Relaxed crystal structures

K2NaFeO3 (Cmme), relaxed in r2SCAN:
{"group": "Cmme", "cell": {"a": 6.181, "b": 10.962, "c": 6.657}, "sites": [["K", "4a", 0.25, 0, 0], ["K", "4g", 0, 0.25, 0.3432], ["Na", "4b", 0.25, 0, 0.5], ["Fe", "4g", 0, 0.25, 0.8349], ["O", "4e", 0.25, 0.25, 0], ["O", "8m", 0, 0.1066, 0.687]]}

KLaTc2O6 (P4/mmm), relaxed in r2SCAN:
{"group": "P4/mmm", "cell": {"a": 3.976, "c": 7.862}, "sites": [["La", "1a", 0, 0, 0], ["K", "1b", 0, 0, 0.5], ["Tc", "2h", 0.5, 0.5, 0.2553], ["O", "1c", 0.5, 0.5, 0], ["O", "1d", 0.5, 0.5, 0.5], ["O", "4i", 0, 0.5, 0.2271]]}

KTcO2F (P4/mmm), relaxed in r2SCAN:
{"group": "P4/mmm", "cell": {"a": 3.877, "c": 4.282}, "sites": [["K", "1d", 0.5, 0.5, 0.5], ["Tc", "1a", 0, 0, 0], ["O", "2f", 0, 0.5, 0], ["F", "1b", 0, 0, 0.5]]}

K2Fe4O7 (P-31m), relaxed in r2SCAN:
{"group": "P-31m", "cell": {"a": 5.178, "c": 6.846}, "sites": [["K", "2c", "1/3", "2/3", 0], ["Fe", "2d", "1/3", "2/3", 0.5], ["Fe", "2e", 0, 0, 0.2692], ["O", "1a", 0, 0, 0], ["O", "6k", 0.3498, 0, 0.3354]]}

CsKFe2O4 (I-4), relaxed in r2SCAN:
{"group": "I-4", "cell": {"a": 5.797, "c": 8.158}, "sites": [["Fe", "2a", 0, 0, 0], ["Fe", "2c", 0, 0.5, 0.25], ["K", "2b", 0, 0, 0.5], ["Cs", "2d", 0, 0.5, 0.75], ["O", "8g", 0.0952, 0.2543, 0.1211]]}

KCoFeO4 (I-4), relaxed in r2SCAN:
{"group": "I-4", "cell": {"a": 5.501, "c": 7.966}, "sites": [["Fe", "2a", 0, 0, 0], ["Co", "2c", 0, 0.5, 0.25], ["K", "2b", 0, 0, 0.5], ["O", "8g", 0.1033, 0.2522, 0.1264]]}

KCoFeO4 (Cc), relaxed in r2SCAN:
{"group": "Cc", "cell": {"a": 5.3, "b": 9.312, "c": 9.067, "beta": 90.22}, "sites": [["K", "4a", 0, -0.0021, 0.25], ["Fe", "4a", 0.5184, 0.1692, 0.0539], ["Co", "4a", 0.5195, 0.1731, 0.4388], ["O", "4a", 0.6368, -0.0041, -0.0009], ["O", "4a", 0.187, 0.8133, 0.9639], ["O", "4a", 0.1813, 0.1825, 0.0271], ["O", "4a", 0.584, 0.189, 0.2476]]}

K2NiFeO4 (I-4), relaxed in r2SCAN:
{"group": "I-4", "cell": {"a": 5.645, "c": 7.633}, "sites": [["Fe", "2a", 0, 0, 0], ["Ni", "2c", 0, 0.5, 0.25], ["K", "2b", 0, 0, 0.5], ["K", "2d", 0, 0.5, 0.75], ["O", "8g", 0.1232, 0.2487, 0.1259]]}

CsKFe2O4 (P2221), relaxed in r2SCAN:
{"group": "P222_1", "cell": {"a": 8.128, "b": 5.772, "c": 5.816}, "sites": [["Fe", "2a", 0.87, 0, 0], ["Fe", "2b", 0.6193, 0.5, 0], ["K", "2a", 0.394, 0, 0], ["Cs", "2b", 0.1359, 0.5, 0], ["O", "2c", 0, 0.0818, 0.25], ["O", "2d", 0.5, 0.3902, 0.25], ["O", "4e", 0.7364, 0.2423, 0.9031]]}

CsKFe2O4 (C2221), relaxed in r2SCAN:
{"group": "C222_1", "cell": {"a": 8.121, "b": 8.54, "c": 8.061}, "sites": [["Fe", "4a", 0.2872, 0, 0], ["Fe", "4b", 0, 0.7838, 0.25], ["K", "4a", 0.7108, 0, 0], ["Cs", "4b", 0, 0.2189, 0.25], ["O", "8c", 0.1677, 0.9136, 0.1743], ["O", "8c", 0.5775, 0.1566, 0.4181]]}

CsKFe2O4 (P21), relaxed in r2SCAN:
{"group": "P2_1", "cell": {"a": 5.818, "b": 5.877, "c": 7.973, "beta": 90.63}, "sites": [["Cs", "2a", 0.0493, 0, 0.14], ["K", "2a", 0.4463, 0.4703, 0.6068], ["Fe", "2a", 0.0449, 0.9779, 0.6271], ["Fe", "2a", 0.464, 0.4984, 0.1232], ["O", "2a", 0.0667, 0.2458, 0.5081], ["O", "2a", 0.1684, 0.5133, 0.2054], ["O", "2a", 0.3379, 0.9012, 0.705], ["O", "2a", 0.4606, 0.2943, 0.9432]]}
